Relaxed structures: TaV3Te8

One point defect at a time was put into TaV3Te8: Te vacancy (site 2 of 4); V-on-Te antisite (site 2 of 4); V interstitial. The perfect cell has 36 atoms. Its lattice was held, and the atoms relaxed.

TaV3Te8 (P-6m2), spin-polarized, relaxed in rVV10:
{"group": "P-6m2", "cell": {"a": 3.695, "c": 27.198}, "sites": [["Ta", "1a", 0, 0, 0], ["Te", "2g", 0, 0, 0.4362], ["Te", "2h", "1/3", "2/3", 0.1876], ["Te", "2h", "1/3", "2/3", 0.3148], ["Te", "2i", "2/3", "1/3", 0.0681], ["V", "1f", "2/3", "1/3", 0.5], ["V", "2g", 0, 0, 0.2508]]}

A neutral Te vacancy (site 2 of 4) in TaV3Te8 (P-6m2), 36-atom cell, spin-polarized, relaxed in rVV10:
{"group": "P31m", "cell": {"a": 6.4, "c": 27.198}, "sites": [["Ta", "3c", 0, 0.4372, 0.002], ["Te", "1a", 0, 0, 0.002], ["Te", "2b", "1/3", "2/3", 0.0785], ["Te", "2b", "1/3", "2/3", 0.9254], ["Te", "3c", 0, 0.3333, 0.4384], ["Te", "3c", 0, 0.3333, 0.5655], ["Te", "3c", 0, 0.667, 0.3202], ["Te", "3c", 0, 0.667, 0.6836], ["Te", "3c", 0, 0.6699, 0.1932], ["Te", "3c", 0, 0.6699, 0.8106], ["V", "1a", 0, 0, 0.502], ["V", "2b", "1/3", "2/3", 0.502], ["V", "3c", 0, 0.3345, 0.2565], ["V", "3c", 0, 0.3345, 0.7473]]}

A neutral V-on-Te antisite (site 2 of 4) in TaV3Te8 (P-6m2), 36-atom cell, spin-polarized, relaxed in rVV10:
{"group": "P31m", "cell": {"a": 6.4, "c": 27.198}, "sites": [["Ta", "3c", 0, 0.3012, 0.9947], ["Te", "1a", 0, 0, 0.0707], ["Te", "2b", "1/3", "2/3", 0.0607], ["Te", "2b", "1/3", "2/3", 0.9289], ["Te", "3c", 0, 0.3332, 0.5652], ["Te", "3c", 0, 0.3334, 0.4374], ["Te", "3c", 0, 0.6654, 0.1875], ["Te", "3c", 0, 0.6664, 0.3152], ["Te", "3c", 0, 0.6672, 0.6881], ["Te", "3c", 0, 0.6737, 0.8156], ["V", "1a", 0, 0, 0.5012], ["V", "1a", 0, 0, 0.9266], ["V", "2b", "1/3", "2/3", 0.5013], ["V", "3c", 0, 0.3328, 0.2511], ["V", "3c", 0, 0.3353, 0.7518]]}

A neutral V interstitial in TaV3Te8 (P-6m2), 36-atom cell, spin-polarized, relaxed in rVV10:
{"group": "P31m", "cell": {"a": 6.4, "c": 27.198}, "sites": [["Ta", "3c", 0, 0.3334, 0.0008], ["Te", "1a", 0, 0, 0.0688], ["Te", "1a", 0, 0, 0.9327], ["Te", "2b", "1/3", "2/3", 0.0688], ["Te", "2b", "1/3", "2/3", 0.9326], ["Te", "3c", 0, 0.3314, 0.4349], ["Te", "3c", 0, 0.3418, 0.5607], ["Te", "3c", 0, 0.6666, 0.3147], ["Te", "3c", 0, 0.6666, 0.1875], ["Te", "3c", 0, 0.6681, 0.8139], ["Te", "3c", 0, 0.6705, 0.6873], ["V", "1a", 0, 0, 0.5], ["V", "1a", 0, 0, 0.6193], ["V", "2b", "1/3", "2/3", 0.4975], ["V", "3c", 0, 0.3333, 0.2507], ["V", "3c", 0, 0.336, 0.7512]]}
